Relaxed surfaces of NiTi11O24 (Immm)

Miller indices refer to the conventional cell with roughly a = 6.5 Å, b = 6.5 Å, c = 17.8 Å. A slab's termination, or an adsorbate's site, needn't be the most stable one. Unless it was free, the lattice is the bulk crystal's, which may come from another functional.

A (100) slab (3 Ni, 72 O and 33 Ti atoms), relaxed in r2SCAN+U:
108
Lattice="6.4741 0 0 0 17.7442 0 0 0 23.7733" pbc="T T F"
O 6.471 2.961 7.434
O 0 5.947 7.43
O 6.464 8.871 7.421
O 0.001 11.793 7.431
O 6.47 14.781 7.433
O 6.47 -0.001 7.486
O 2.03 1.483 8.477
O 4.434 1.486 8.474
Ti 6.469 1.5 8.532
O 2.027 4.449 8.489
O 4.438 4.446 8.482
Ti 6.47 4.451 8.502
O 2.036 7.43 8.538
O 4.43 7.429 8.544
Ti 6.471 7.427 8.524
O 2.035 10.313 8.536
O 4.429 10.315 8.542
Ti 6.469 10.314 8.527
O 2.027 13.294 8.486
O 4.439 13.295 8.481
Ti 6.47 13.289 8.503
Ti 6.471 16.237 8.532
O 2.031 16.258 8.475
O 4.435 16.256 8.474
Ni 3.229 8.872 8.727
Ti 3.225 2.972 8.768
Ti 3.243 5.961 8.79
Ti 3.238 11.782 8.788
Ti 3.229 14.768 8.765
Ti 3.239 17.742 8.756
O 6.466 0.001 9.988
O 6.472 2.96 9.96
O 6.466 5.892 9.958
O 0 8.87 9.957
O 6.466 11.849 9.957
O 0 14.783 9.959
O 3.237 0.001 10.595
O 3.231 2.927 10.612
O 3.239 5.903 10.619
O 3.236 8.871 10.606
O 3.236 11.841 10.617
O 3.232 14.817 10.61
Ni 6.47 0.001 11.888
O 1.287 1.392 11.888
O 5.181 1.394 11.89
Ti 3.227 1.459 11.89
Ti 6.464 2.899 11.883
O 1.318 4.394 11.887
Ti 3.231 4.443 11.89
O 5.151 4.393 11.889
Ti 6.473 5.899 11.887
O 1.298 7.378 11.882
Ti 3.229 7.432 11.886
O 5.169 7.378 11.889
Ti 6.458 8.873 11.89
Ti 3.213 10.314 11.885
O 1.297 10.369 11.882
O 5.167 10.365 11.887
Ti 6.45 11.848 11.892
O 1.317 13.349 11.885
Ti 3.216 13.302 11.886
O 5.15 13.354 11.887
Ti 6.461 14.848 11.886
Ti 3.229 16.286 11.886
O 1.287 16.353 11.884
O 5.18 16.352 11.887
O 3.234 -0.001 13.18
O 3.234 2.927 13.165
O 3.234 5.905 13.155
O 3.233 8.873 13.16
O 3.233 11.839 13.153
O 3.232 14.818 13.163
O 6.473 -0.001 13.788
O 0 2.961 13.815
O 0 5.895 13.814
O 6.472 8.873 13.815
O 6.471 11.848 13.813
O 0.004 14.781 13.813
Ti 3.236 0.001 15.02
Ti 3.237 2.975 15.01
Ti 3.235 5.962 14.986
Ni 3.24 8.87 15.044
Ti 3.235 11.779 14.984
Ti 3.236 14.77 15.007
Ti 0 1.501 15.24
O 2.04 7.426 15.23
O 4.436 7.43 15.235
O 2.039 10.316 15.226
O 4.435 10.312 15.233
Ti 0 16.243 15.242
O 2.034 1.485 15.302
O 4.438 1.486 15.302
Ti 0 4.446 15.27
O 2.03 4.448 15.292
O 4.442 4.447 15.287
Ti 0.002 7.426 15.252
Ti 0.003 10.316 15.252
O 2.03 13.293 15.29
O 4.443 13.297 15.282
Ti 6.473 13.296 15.271
O 2.034 16.259 15.303
O 4.438 16.257 15.298
O 6.473 2.961 16.341
O 6.469 5.948 16.341
O 6.469 11.795 16.342
O 6.472 14.78 16.341
O 6.472 17.742 16.289
O 0.006 8.872 16.355

A (100) slab (3 Ni, 72 O and 33 Ti atoms, net moment 2 μB), relaxed in r2SCAN+U:
108
Lattice="6.4741 0 0 0 17.7442 0 0 0 23.7733" pbc="T T F"
O 0.006 2.995 6.094
O 0.009 5.935 6.149
O 6.47 8.871 6.134
O 6.458 11.808 6.149
O 6.462 14.749 6.093
O 6.47 -0.001 6.241
O 2.028 1.481 7.245
O 4.456 1.47 7.239
Ti 0.007 1.592 7.17
O 2.032 4.429 7.23
O 4.454 4.438 7.211
Ti 0.011 4.484 7.246
Ti 0 7.424 7.23
O 2.023 7.373 7.218
O 4.453 7.375 7.217
Ti 6.469 10.317 7.229
O 2.015 10.368 7.215
O 4.446 10.37 7.22
O 2.013 13.306 7.211
O 4.435 13.313 7.231
Ti 6.459 13.258 7.245
Ti 6.46 16.152 7.169
O 2.011 16.273 7.239
O 4.44 16.262 7.245
Ni 3.234 8.871 7.346
Ti 3.233 -0.001 7.517
Ti 3.256 2.987 7.53
Ti 3.241 5.966 7.527
Ti 3.229 11.776 7.527
Ti 3.212 14.756 7.53
O 0.003 2.946 8.663
O 0.005 5.893 8.687
O 6.471 8.872 8.685
O 6.464 11.851 8.687
O 6.464 14.797 8.664
O 6.471 -0.001 8.783
O 3.233 0 9.349
O 3.289 2.97 9.354
O 3.249 5.917 9.357
O 3.233 8.872 9.379
O 3.217 11.826 9.357
O 3.178 14.773 9.354
Ni 6.47 -0.001 10.636
O 5.204 1.434 10.637
O 1.384 1.541 10.636
Ti 3.202 1.487 10.638
Ti 6.456 2.903 10.638
O 1.332 4.421 10.637
O 5.188 4.417 10.637
Ti 3.228 4.487 10.637
Ti 0.003 5.899 10.638
O 1.289 7.382 10.637
O 5.191 7.379 10.637
Ti 3.239 7.493 10.638
Ti 6.473 8.872 10.635
Ti 3.23 10.25 10.636
O 1.276 10.365 10.637
O 5.177 10.361 10.637
Ti 6.46 11.844 10.635
O 1.28 13.326 10.637
Ti 3.23 13.256 10.637
O 5.136 13.323 10.636
Ti 0.002 14.84 10.635
O 5.082 16.202 10.636
O 1.263 16.309 10.636
Ti 3.26 16.256 10.637
O 3.233 -0.001 11.925
O 3.289 2.97 11.92
O 3.25 5.918 11.917
O 3.233 8.872 11.895
O 3.218 11.826 11.917
O 3.178 14.773 11.92
O 6.471 -0.001 12.488
O 0.005 2.946 12.611
O 0.005 5.893 12.588
O 6.471 8.872 12.589
O 6.464 11.85 12.588
O 6.463 14.798 12.611
Ti 3.256 2.987 13.744
Ti 3.241 5.967 13.747
Ti 3.226 11.777 13.747
Ti 3.213 14.757 13.744
Ti 3.233 -0.001 13.757
Ni 3.234 8.872 13.929
O 2.028 1.481 14.03
O 4.456 1.47 14.034
O 2.033 4.431 14.044
Ti 0.01 4.485 14.03
Ti 0 7.425 14.043
Ti 6.467 10.318 14.043
O 4.435 13.313 14.043
Ti 6.458 13.257 14.029
O 2.012 16.273 14.035
O 4.439 16.262 14.03
Ti 0.008 1.592 14.103
O 4.455 4.438 14.062
O 2.023 7.374 14.054
O 4.453 7.377 14.057
O 2.015 10.366 14.058
O 4.445 10.369 14.054
O 2.013 13.305 14.063
Ti 6.46 16.15 14.103
O 6.471 0 15.031
O 0.009 5.935 15.125
O 6.471 8.872 15.139
O 6.459 11.808 15.125
O 0.006 2.995 15.18
O 6.461 14.748 15.18

A (100) slab with H added as an adsorbate (1 H, 3 Ni, 72 O and 33 Ti atoms, net moment 1 μB), relaxed in r2SCAN+U with the first 36 atoms held:
109
Lattice="6.4741 0 0 0 17.7442 0 0 0 23.7733" pbc="T T F"
O 0.006 2.995 6.094
O 0.009 5.935 6.149
O 6.47 8.871 6.134
O 6.458 11.808 6.149
O 6.462 14.749 6.093
O 6.47 -0.001 6.241
O 2.028 1.481 7.245
O 4.456 1.47 7.239
Ti 0.007 1.592 7.17
O 2.032 4.429 7.23
O 4.454 4.438 7.211
Ti 0.011 4.484 7.246
Ti 0 7.424 7.23
O 2.023 7.373 7.218
O 4.453 7.375 7.217
Ti 6.469 10.317 7.229
O 2.015 10.368 7.215
O 4.446 10.37 7.22
O 2.013 13.306 7.211
O 4.435 13.313 7.231
Ti 6.459 13.258 7.245
Ti 6.46 16.152 7.169
O 2.011 16.273 7.239
O 4.44 16.262 7.245
Ni 3.234 8.871 7.346
Ti 3.233 -0.001 7.517
Ti 3.256 2.987 7.53
Ti 3.241 5.966 7.527
Ti 3.229 11.776 7.527
Ti 3.212 14.756 7.53
O 0.003 2.946 8.663
O 0.005 5.893 8.687
O 6.471 8.872 8.685
O 6.464 11.851 8.687
O 6.464 14.797 8.664
O 6.471 -0.001 8.783
O 3.236 -0.001 9.349
O 3.29 2.972 9.353
O 3.25 5.919 9.358
O 3.234 8.872 9.38
O 3.219 11.824 9.357
O 3.18 14.771 9.353
Ti 3.192 1.488 10.642
O 1.381 1.553 10.633
Ti 6.438 2.896 10.562
O 1.33 4.425 10.631
O 5.187 4.415 10.639
Ti 3.211 4.485 10.641
O 1.288 7.382 10.642
O 5.191 7.38 10.643
Ti 3.231 7.492 10.638
Ti 6.471 8.872 10.621
Ti 3.237 10.251 10.637
O 1.277 10.364 10.643
O 5.181 10.361 10.641
O 1.282 13.325 10.634
Ti 3.253 13.258 10.641
O 5.138 13.321 10.636
Ti 0.027 14.847 10.561
O 5.085 16.188 10.643
O 1.272 16.289 10.647
Ti 3.27 16.255 10.643
Ni 6.47 -0.001 10.71
O 5.195 1.455 10.657
Ti 6.466 5.893 10.669
Ti 0.001 11.85 10.668
O 3.228 0 11.922
O 3.271 2.975 11.93
O 3.249 5.918 11.92
O 3.234 8.872 11.896
O 3.22 11.826 11.92
O 3.18 14.769 11.93
O 0.01 0 12.615
O 0.024 2.95 12.596
O 0.007 5.893 12.6
O 6.472 8.872 12.593
O 6.464 11.851 12.6
O 0 14.792 12.596
Ti 3.259 0 13.747
Ti 3.244 5.962 13.749
Ti 3.231 11.782 13.749
Ti 3.249 2.982 13.757
Ti 3.211 14.761 13.757
Ti 0.015 1.597 13.9
Ni 3.236 8.872 13.931
Ti 6.471 16.147 13.898
O 4.458 1.48 14.04
O 4.448 16.256 14.027
O 2.038 1.477 14.077
O 2.035 4.437 14.064
O 4.456 4.436 14.07
Ti 0.011 4.471 14.068
Ti 0.003 7.421 14.053
O 2.024 7.374 14.059
O 4.456 7.377 14.063
Ti 6.471 10.324 14.053
O 2.017 10.368 14.062
O 4.448 10.368 14.061
O 2.016 13.301 14.074
O 4.438 13.313 14.06
Ti 6.46 13.274 14.069
O 2.028 16.273 14.087
O 0.009 2.942 15.116
O 0.007 5.932 15.145
O 0.001 8.872 15.145
O 6.462 11.812 15.146
O 6.472 14.803 15.116
O 6.432 -0.001 15.16
H 0.427 17.738 15.997

A (100) slab with H added as an adsorbate (1 H, 3 Ni, 72 O and 33 Ti atoms, net moment 1 μB), relaxed in r2SCAN+U with the first 36 atoms held:
109
Lattice="6.4741 0 0 0 17.7442 0 0 0 23.7733" pbc="T T F"
O 0.006 2.995 6.094
O 0.009 5.935 6.149
O 6.47 8.871 6.134
O 6.458 11.808 6.149
O 6.462 14.749 6.093
O 6.47 -0.001 6.241
O 2.028 1.481 7.245
O 4.456 1.47 7.239
Ti 0.007 1.592 7.17
O 2.032 4.429 7.23
O 4.454 4.438 7.211
Ti 0.011 4.484 7.246
Ti 0 7.424 7.23
O 2.023 7.373 7.218
O 4.453 7.375 7.217
Ti 6.469 10.317 7.229
O 2.015 10.368 7.215
O 4.446 10.37 7.22
O 2.013 13.306 7.211
O 4.435 13.313 7.231
Ti 6.459 13.258 7.245
Ti 6.46 16.152 7.169
O 2.011 16.273 7.239
O 4.44 16.262 7.245
Ni 3.234 8.871 7.346
Ti 3.233 -0.001 7.517
Ti 3.256 2.987 7.53
Ti 3.241 5.966 7.527
Ti 3.229 11.776 7.527
Ti 3.212 14.756 7.53
O 0.003 2.946 8.663
O 0.005 5.893 8.687
O 6.471 8.872 8.685
O 6.464 11.851 8.687
O 6.464 14.797 8.664
O 6.471 -0.001 8.783
O 3.234 0 9.348
O 3.288 2.972 9.352
O 3.25 5.92 9.356
O 3.234 8.871 9.38
O 3.218 11.823 9.356
O 3.18 14.771 9.352
Ti 3.195 1.489 10.641
O 1.381 1.551 10.638
Ti 6.44 2.895 10.566
O 1.33 4.424 10.632
O 5.187 4.416 10.635
Ti 3.216 4.486 10.641
O 1.288 7.382 10.642
O 5.191 7.379 10.643
Ti 3.235 7.492 10.639
Ti 6.471 8.872 10.635
Ti 3.233 10.251 10.638
O 1.276 10.364 10.643
O 5.18 10.361 10.642
O 1.281 13.326 10.634
Ti 3.25 13.257 10.641
O 5.138 13.319 10.633
Ti 0.027 14.848 10.565
O 5.086 16.19 10.639
Ti 3.271 16.255 10.641
Ni 6.47 -0.001 10.71
O 5.193 1.454 10.652
Ti 6.471 5.892 10.658
Ti 6.469 11.851 10.657
O 1.274 16.289 10.651
O 3.233 -0.001 11.919
O 3.279 2.977 11.926
O 3.249 5.917 11.92
O 3.234 8.871 11.898
O 3.219 11.826 11.92
O 3.186 14.766 11.926
O 0 0.001 12.615
O 0.009 2.952 12.594
O 0.005 5.891 12.597
O 6.471 8.872 12.596
O 6.464 11.852 12.597
O 6.464 14.791 12.593
Ti 3.239 0 13.745
Ti 3.241 5.962 13.749
Ti 3.229 11.783 13.749
Ti 3.253 2.982 13.754
Ti 3.214 14.762 13.753
Ti 0.008 1.603 13.902
Ni 3.235 8.872 13.933
Ti 6.464 16.146 13.899
O 2.033 1.485 14.047
Ti 6.469 10.323 14.05
O 4.439 16.257 14.037
O 4.449 1.481 14.05
O 2.032 4.437 14.062
O 4.455 4.441 14.073
Ti 0.01 4.478 14.064
Ti 0.001 7.426 14.05
O 2.023 7.374 14.064
O 4.455 7.376 14.066
O 2.015 10.369 14.067
O 4.447 10.371 14.065
O 2.015 13.303 14.075
O 4.438 13.31 14.06
Ti 6.459 13.272 14.064
O 2.024 16.266 14.059
O 6.459 -0.001 15.144
O 0.006 2.944 15.115
O 0.008 5.935 15.144
O 6.472 8.873 15.145
O 6.461 11.812 15.143
O 6.467 14.802 15.114
H 0.077 17.737 16.099

A (100) slab with H added as an adsorbate (1 H, 3 Ni, 72 O and 33 Ti atoms, net moment 1 μB), relaxed in r2SCAN+U with the first 36 atoms held:
109
Lattice="6.4741 0 0 0 17.7442 0 0 0 23.7733" pbc="T T F"
O 0.006 2.995 6.094
O 0.009 5.935 6.149
O 6.47 8.871 6.134
O 6.458 11.808 6.149
O 6.462 14.749 6.093
O 6.47 -0.001 6.241
O 2.028 1.481 7.245
O 4.456 1.47 7.239
Ti 0.007 1.592 7.17
O 2.032 4.429 7.23
O 4.454 4.438 7.211
Ti 0.011 4.484 7.246
Ti 0 7.424 7.23
O 2.023 7.373 7.218
O 4.453 7.375 7.217
Ti 6.469 10.317 7.229
O 2.015 10.368 7.215
O 4.446 10.37 7.22
O 2.013 13.306 7.211
O 4.435 13.313 7.231
Ti 6.459 13.258 7.245
Ti 6.46 16.152 7.169
O 2.011 16.273 7.239
O 4.44 16.262 7.245
Ni 3.234 8.871 7.346
Ti 3.233 -0.001 7.517
Ti 3.256 2.987 7.53
Ti 3.241 5.966 7.527
Ti 3.229 11.776 7.527
Ti 3.212 14.756 7.53
O 0.003 2.946 8.663
O 0.005 5.893 8.687
O 6.471 8.872 8.685
O 6.464 11.851 8.687
O 6.464 14.797 8.664
O 6.471 -0.001 8.783
O 3.234 0 9.349
O 3.288 2.976 9.353
O 3.25 5.921 9.357
O 3.235 8.87 9.382
O 3.219 11.821 9.356
O 3.18 14.769 9.352
Ti 3.203 1.488 10.642
O 5.193 1.45 10.644
O 1.385 1.551 10.634
Ti 6.449 2.885 10.616
O 1.332 4.43 10.636
O 5.187 4.424 10.637
Ti 3.222 4.486 10.641
Ti 6.473 5.894 10.648
O 1.288 7.384 10.641
O 5.194 7.381 10.641
Ti 3.236 7.494 10.639
Ti 3.235 10.252 10.641
O 1.278 10.364 10.638
O 5.18 10.362 10.641
Ti 6.471 11.845 10.579
O 1.282 13.319 10.632
Ti 3.244 13.256 10.636
O 5.137 13.311 10.633
Ti 0.017 14.844 10.604
O 5.084 16.188 10.639
O 1.273 16.286 10.647
Ti 3.268 16.257 10.637
Ti 6.473 8.878 10.657
Ni -0.001 17.738 10.683
O 3.23 0 11.923
O 3.283 2.976 11.926
O 3.25 5.921 11.921
O 3.235 8.87 11.9
O 3.215 11.823 11.921
O 3.183 14.767 11.919
O 0.006 2.953 12.599
O 0.006 5.907 12.587
O -0.001 8.88 12.606
O 0 11.851 12.596
O 6.462 14.783 12.615
O 0.007 17.739 12.576
Ti 3.226 11.781 13.749
Ti 3.235 14.763 13.74
Ti 3.232 0.002 13.752
Ti 3.256 2.979 13.754
Ti 3.243 5.961 13.751
Ni 3.237 8.873 13.935
Ti 6.467 13.203 13.903
Ti 6.471 16.344 13.889
Ti 0.006 1.54 14.022
O 2.036 1.488 14.049
Ti 0.012 4.439 14.041
O 4.45 13.308 14.036
O 4.447 16.264 14.025
O 4.447 1.477 14.062
O 2.033 4.434 14.052
O 4.457 4.44 14.066
Ti 0.002 7.408 14.057
O 2.023 7.372 14.068
O 4.458 7.373 14.07
Ti 6.47 10.306 14.074
O 2.017 10.369 14.077
O 4.448 10.375 14.073
O 2.019 13.313 14.076
O 2.029 16.261 14.067
O 0.006 2.959 15.14
O 0.01 5.922 15.127
O 6.47 11.839 15.118
O 0.005 17.73 15.058
O 6.472 8.865 15.161
O 6.442 14.797 15.181
H 0.323 14.813 16.071

A (100) slab with H added as an adsorbate (1 H, 3 Ni, 72 O and 33 Ti atoms, net moment 1 μB), relaxed in r2SCAN+U with the first 36 atoms held:
109
Lattice="6.4741 0 0 0 17.7442 0 0 0 23.7733" pbc="T T F"
O 0.006 2.995 6.094
O 0.009 5.935 6.149
O 6.47 8.871 6.134
O 6.458 11.808 6.149
O 6.462 14.749 6.093
O 6.47 -0.001 6.241
O 2.028 1.481 7.245
O 4.456 1.47 7.239
Ti 0.007 1.592 7.17
O 2.032 4.429 7.23
O 4.454 4.438 7.211
Ti 0.011 4.484 7.246
Ti 0 7.424 7.23
O 2.023 7.373 7.218
O 4.453 7.375 7.217
Ti 6.469 10.317 7.229
O 2.015 10.368 7.215
O 4.446 10.37 7.22
O 2.013 13.306 7.211
O 4.435 13.313 7.231
Ti 6.459 13.258 7.245
Ti 6.46 16.152 7.169
O 2.011 16.273 7.239
O 4.44 16.262 7.245
Ni 3.234 8.871 7.346
Ti 3.233 -0.001 7.517
Ti 3.256 2.987 7.53
Ti 3.241 5.966 7.527
Ti 3.229 11.776 7.527
Ti 3.212 14.756 7.53
O 0.003 2.946 8.663
O 0.005 5.893 8.687
O 6.471 8.872 8.685
O 6.464 11.851 8.687
O 6.464 14.797 8.664
O 6.471 -0.001 8.783
O 3.257 0 9.354
O 3.299 2.972 9.356
O 3.257 5.917 9.358
O 3.241 8.871 9.38
O 3.226 11.827 9.358
O 3.193 14.774 9.356
O 1.393 1.541 10.609
Ti 3.21 1.491 10.636
Ti 6.456 2.898 10.641
O 1.339 4.422 10.633
O 5.195 4.412 10.648
Ti 3.223 4.488 10.639
Ti 6.473 5.895 10.638
O 1.296 7.38 10.635
O 5.199 7.378 10.641
Ti 3.238 7.492 10.638
Ti 0.004 8.868 10.637
Ti 3.247 10.251 10.637
O 1.285 10.364 10.635
O 5.187 10.361 10.64
Ti 0.012 11.839 10.636
O 1.288 13.326 10.633
Ti 3.266 13.257 10.64
O 5.145 13.325 10.646
Ti 0.04 14.835 10.638
O 1.27 16.312 10.602
Ti 3.292 16.255 10.636
Ni 6.467 17.74 10.617
O 5.204 1.434 10.661
O 5.093 16.203 10.664
O 3.28 2.968 11.925
O 3.26 5.918 11.919
O 3.243 8.872 11.895
O 3.229 11.825 11.918
O 3.173 14.778 11.924
O 3.188 17.741 11.955
H 1.157 17.675 12.44
O 0.192 17.741 12.516
O 0.048 2.94 12.616
O 0.021 5.892 12.588
O 0.015 8.871 12.589
O 0.005 11.852 12.587
O 0.033 14.805 12.618
Ti 3.268 5.967 13.749
Ti 3.251 11.776 13.748
Ti 3.209 14.754 13.75
Ti 3.338 0 13.797
Ti 3.256 2.988 13.751
Ni 3.255 8.871 13.928
O 4.503 1.483 14.023
Ti 0.025 4.481 14.03
Ti 0.025 7.423 14.045
Ti 0.016 10.317 14.044
O 4.455 13.317 14.045
Ti 6.47 13.257 14.029
O 4.486 16.248 14.021
O 2.081 1.473 14.082
Ti 0.049 1.586 14.119
O 2.053 4.436 14.051
O 4.476 4.432 14.063
O 2.045 7.372 14.057
O 4.476 7.378 14.058
O 2.037 10.368 14.06
O 4.467 10.367 14.054
O 2.033 13.298 14.066
Ti 0.022 16.15 14.125
O 2.064 16.28 14.085
O 0.01 -0.001 15.055
O 0.028 5.933 15.126
O 0.021 8.871 15.14
O 0.005 11.808 15.125
O 0.038 2.994 15.187
O 0.02 14.743 15.191

A (100) slab with H added as an adsorbate (1 H, 3 Ni, 72 O and 33 Ti atoms, net moment 1 μB), relaxed in r2SCAN+U with the first 36 atoms held:
109
Lattice="6.4741 0 0 0 17.7442 0 0 0 23.7733" pbc="T T F"
O 0.006 2.995 6.094
O 0.009 5.935 6.149
O 6.47 8.871 6.134
O 6.458 11.808 6.149
O 6.462 14.749 6.093
O 6.47 -0.001 6.241
O 2.028 1.481 7.245
O 4.456 1.47 7.239
Ti 0.007 1.592 7.17
O 2.032 4.429 7.23
O 4.454 4.438 7.211
Ti 0.011 4.484 7.246
Ti 0 7.424 7.23
O 2.023 7.373 7.218
O 4.453 7.375 7.217
Ti 6.469 10.317 7.229
O 2.015 10.368 7.215
O 4.446 10.37 7.22
O 2.013 13.306 7.211
O 4.435 13.313 7.231
Ti 6.459 13.258 7.245
Ti 6.46 16.152 7.169
O 2.011 16.273 7.239
O 4.44 16.262 7.245
Ni 3.234 8.871 7.346
Ti 3.233 -0.001 7.517
Ti 3.256 2.987 7.53
Ti 3.241 5.966 7.527
Ti 3.229 11.776 7.527
Ti 3.212 14.756 7.53
O 0.003 2.946 8.663
O 0.005 5.893 8.687
O 6.471 8.872 8.685
O 6.464 11.851 8.687
O 6.464 14.797 8.664
O 6.471 -0.001 8.783
O 3.291 2.965 9.357
O 3.251 5.914 9.361
O 3.233 8.874 9.383
O 3.215 11.832 9.359
O 3.174 14.779 9.355
O 3.234 17.737 9.352
O 5.213 1.426 10.647
O 1.383 1.538 10.643
Ti 3.19 1.492 10.639
Ti 6.442 2.915 10.627
O 1.332 4.418 10.646
O 5.192 4.412 10.648
Ti 3.213 4.493 10.642
Ti 6.465 5.908 10.62
O 1.287 7.383 10.643
O 5.193 7.382 10.646
Ti 3.23 7.492 10.641
Ti 6.473 8.859 10.57
Ti 3.237 10.248 10.639
O 1.272 10.371 10.649
O 5.18 10.366 10.648
Ti 6.472 11.818 10.6
O 1.271 13.33 10.646
Ti 3.251 13.253 10.637
O 5.136 13.327 10.643
Ti 0.022 14.82 10.56
Ti 3.277 16.258 10.646
O 5.087 16.183 10.651
O 1.251 16.297 10.65
Ni 6.47 17.737 10.654
O 3.291 2.964 11.926
O 3.25 5.917 11.924
O 3.232 8.873 11.9
O 3.214 11.833 11.918
O 3.173 14.775 11.927
O 3.233 17.74 11.93
O 6.473 17.728 12.524
O 0.009 2.944 12.632
O 0.007 5.897 12.617
O 0.007 8.876 12.617
O 6.451 11.862 12.648
O 6.468 14.775 12.658
Ti 3.26 2.991 13.75
Ti 3.237 11.77 13.742
Ti 3.208 14.754 13.749
Ti 3.237 0.003 13.763
Ti 3.243 5.968 13.753
Ni 3.236 8.87 13.931
Ti 0.001 10.215 13.931
Ti 6.46 13.351 13.876
O 2.032 1.477 14.047
O 4.46 1.465 14.044
Ti 0.013 4.485 14.009
O 4.45 10.366 14.041
O 4.442 16.263 14.047
Ti 0.013 1.606 14.123
O 2.037 4.426 14.055
O 4.456 4.434 14.072
Ti 0.002 7.386 14.058
O 2.03 7.372 14.076
O 4.453 7.376 14.073
O 2.018 10.37 14.067
O 2.009 13.307 14.074
O 4.436 13.318 14.05
O 2.01 16.276 14.053
Ti 6.46 16.182 14.181
O 6.471 0.011 15.094
O 0.011 5.926 15.148
O 6.471 8.886 15.141
O 0.007 3 15.196
O 6.447 11.809 15.197
O 6.461 14.736 15.2
H 0.192 11.824 16.129

A (100) slab with H added as an adsorbate (1 H, 3 Ni, 72 O and 33 Ti atoms, net moment 1 μB), relaxed in r2SCAN+U with the first 36 atoms held:
109
Lattice="6.4741 0 0 0 17.7442 0 0 0 23.7733" pbc="T T F"
O 0.006 2.995 6.094
O 0.009 5.935 6.149
O 6.47 8.871 6.134
O 6.458 11.808 6.149
O 6.462 14.749 6.093
O 6.47 -0.001 6.241
O 2.028 1.481 7.245
O 4.456 1.47 7.239
Ti 0.007 1.592 7.17
O 2.032 4.429 7.23
O 4.454 4.438 7.211
Ti 0.011 4.484 7.246
Ti 0 7.424 7.23
O 2.023 7.373 7.218
O 4.453 7.375 7.217
Ti 6.469 10.317 7.229
O 2.015 10.368 7.215
O 4.446 10.37 7.22
O 2.013 13.306 7.211
O 4.435 13.313 7.231
Ti 6.459 13.258 7.245
Ti 6.46 16.152 7.169
O 2.011 16.273 7.239
O 4.44 16.262 7.245
Ni 3.234 8.871 7.346
Ti 3.233 -0.001 7.517
Ti 3.256 2.987 7.53
Ti 3.241 5.966 7.527
Ti 3.229 11.776 7.527
Ti 3.212 14.756 7.53
O 0.003 2.946 8.663
O 0.005 5.893 8.687
O 6.471 8.872 8.685
O 6.464 11.851 8.687
O 6.464 14.797 8.664
O 6.471 -0.001 8.783
O 3.29 2.965 9.357
O 3.251 5.914 9.361
O 3.233 8.873 9.383
O 3.216 11.831 9.359
O 3.176 14.778 9.355
O 3.233 17.738 9.351
O 5.212 1.425 10.649
O 1.38 1.534 10.646
Ti 3.191 1.492 10.64
Ti 6.444 2.913 10.63
O 1.331 4.417 10.646
O 5.191 4.412 10.648
Ti 3.214 4.492 10.641
Ti 6.465 5.908 10.619
O 1.287 7.383 10.644
O 5.193 7.381 10.645
Ti 3.231 7.491 10.643
Ti 6.473 8.86 10.568
Ti 3.235 10.247 10.638
O 1.273 10.369 10.649
O 5.182 10.366 10.648
Ti 6.471 11.82 10.605
O 1.274 13.333 10.646
Ti 3.245 13.254 10.636
O 5.138 13.328 10.643
Ti 0.016 14.823 10.562
Ti 3.272 16.258 10.645
O 5.089 16.189 10.651
O 1.253 16.298 10.651
Ni 6.471 17.736 10.655
O 3.29 2.964 11.925
O 3.25 5.916 11.925
O 3.233 8.872 11.9
O 3.217 11.832 11.917
O 3.177 14.775 11.925
O 3.233 17.739 11.929
O 6.472 17.728 12.526
O 0.007 2.944 12.631
O 0.006 5.899 12.618
O -0.001 8.874 12.617
O 6.46 11.863 12.643
O 6.462 14.777 12.657
Ti 3.259 2.989 13.75
Ti 3.231 11.77 13.741
Ti 3.208 14.756 13.748
Ti 3.235 0.003 13.762
Ti 3.242 5.967 13.755
Ni 3.234 8.868 13.93
Ti 6.47 10.21 13.931
Ti 6.456 13.351 13.879
O 2.029 1.476 14.045
O 4.458 1.464 14.045
Ti 0.013 4.482 14.009
O 4.447 10.367 14.048
O 4.441 16.264 14.048
Ti 0.01 1.602 14.124
O 2.035 4.425 14.056
O 4.455 4.433 14.073
Ti 0.002 7.381 14.055
O 2.028 7.371 14.08
O 4.45 7.373 14.08
O 2.015 10.368 14.059
O 2.01 13.309 14.067
O 4.436 13.318 14.05
O 2.009 16.275 14.051
Ti 6.459 16.183 14.177
O 6.47 0.01 15.096
O 0.009 5.924 15.147
O 6.471 8.886 15.14
O 0.006 2.996 15.194
O 6.458 11.811 15.19
O 6.464 14.734 15.197
H 0.047 11.819 16.145
